Relaxed point defects in ScGe2 (Cmcm)

Each is one defect in a periodic cell, named by the atoms that it adds and removes. Nearby atoms may have rearranged, and its site needn't be the most stable one. Unless it was free, the lattice is the bulk crystal's, which may come from another functional.

One Sc vacancy (Ge36Sc17), relaxed in r2SCAN:
53
Lattice="-5.7929 -7.5494 0 0 -15.0988 0 0 0 11.359" pbc="T T T"
Ge -3.86 -18.998 0.947
Ge -1.916 -15.906 0.947
Sc -3.876 -13.567 0.947
Ge -1.932 -11.449 0.947
Ge -3.877 -8.357 0.947
Ge 0 -8.427 0.947
Sc -1.917 -6.018 0.947
Ge 0 -3.816 0.947
Sc -3.858 -16.665 2.828
Ge -1.824 -14.203 2.771
Ge -3.865 -11.29 2.838
Sc -1.934 -9.116 2.828
Ge -3.969 -6.654 2.771
Ge 0 -6.743 2.838
Ge -1.928 -3.74 2.838
Sc 0 -1.525 2.846
Ge 0 -11.346 2.851
Ge -3.849 -18.908 4.736
Ge -1.945 -15.901 4.708
Sc -3.862 -13.556 4.715
Ge -1.944 -11.358 4.736
Ge -3.848 -8.351 4.708
Ge 0 -8.419 4.729
Sc -1.931 -6.007 4.715
Ge 0 -3.802 4.733
Sc 0 -13.556 4.769
Sc -3.865 -16.652 6.626
Ge -1.949 -14.264 6.626
Ge -3.873 -11.295 6.626
Ge 0 -11.297 6.626
Sc -1.928 -9.103 6.626
Ge -3.844 -6.715 6.626
Ge 0 -6.717 6.626
Ge -1.92 -3.745 6.626
Sc 0 -1.534 6.626
Ge -3.849 -18.908 8.516
Ge -1.945 -15.901 8.544
Sc -3.862 -13.556 8.537
Sc 0 -13.556 8.483
Ge -1.944 -11.358 8.516
Ge -3.848 -8.351 8.544
Ge 0 -8.419 8.523
Sc -1.931 -6.007 8.537
Ge 0 -3.802 8.519
Sc -3.858 -16.665 10.424
Ge -3.865 -11.29 10.415
Ge 0 -11.346 10.401
Sc -1.934 -9.116 10.424
Ge 0 -6.743 10.414
Ge -1.928 -3.74 10.415
Sc 0 -1.525 10.406
Ge -1.824 -14.203 10.482
Ge -3.969 -6.654 10.482

One Ge vacancy (Ge35Sc18), relaxed in r2SCAN:
53
Lattice="-5.7929 -7.5494 0 0 -15.0988 0 0 0 11.359" pbc="T T T"
Ge -3.859 -18.887 0.947
Ge -1.888 -16.03 0.947
Sc -3.796 -13.568 0.947
Sc 0 -13.534 0.947
Ge -1.934 -11.337 0.947
Ge -3.905 -8.481 0.947
Ge 0 -8.366 0.947
Sc -1.997 -6.019 0.947
Sc -3.871 -16.639 2.836
Ge -1.912 -14.298 2.832
Ge -3.855 -11.303 2.81
Sc -1.922 -9.09 2.836
Ge -3.881 -6.749 2.832
Ge 0 -6.654 2.815
Ge -1.938 -3.754 2.81
Ge 0 -11.277 2.864
Sc 0 -1.573 2.888
Ge -3.823 -18.9 4.697
Ge -1.936 -15.951 4.74
Sc -3.854 -13.553 4.729
Ge -1.97 -11.351 4.697
Ge -3.857 -8.401 4.74
Ge 0 -8.35 4.722
Sc -1.939 -6.003 4.729
Ge 0 -3.811 4.692
Sc 0 -13.529 4.75
Sc -3.88 -16.655 6.626
Ge -1.934 -14.263 6.626
Ge -3.845 -11.299 6.626
Ge 0 -11.286 6.626
Sc -1.913 -9.105 6.626
Ge -3.859 -6.714 6.626
Ge 0 -6.687 6.626
Ge -1.948 -3.75 6.626
Sc 0 -1.569 6.626
Ge -1.936 -15.951 8.512
Sc -3.854 -13.553 8.523
Sc 0 -13.529 8.502
Ge -3.857 -8.401 8.512
Ge 0 -8.35 8.53
Sc -1.939 -6.003 8.523
Ge -3.823 -18.9 8.555
Ge -1.97 -11.351 8.555
Ge 0 -3.811 8.56
Sc -3.871 -16.639 10.416
Ge -1.912 -14.298 10.42
Ge -3.855 -11.303 10.442
Ge 0 -11.277 10.388
Sc -1.922 -9.09 10.416
Ge -3.881 -6.749 10.42
Ge 0 -6.654 10.437
Ge -1.938 -3.754 10.442
Sc 0 -1.573 10.364
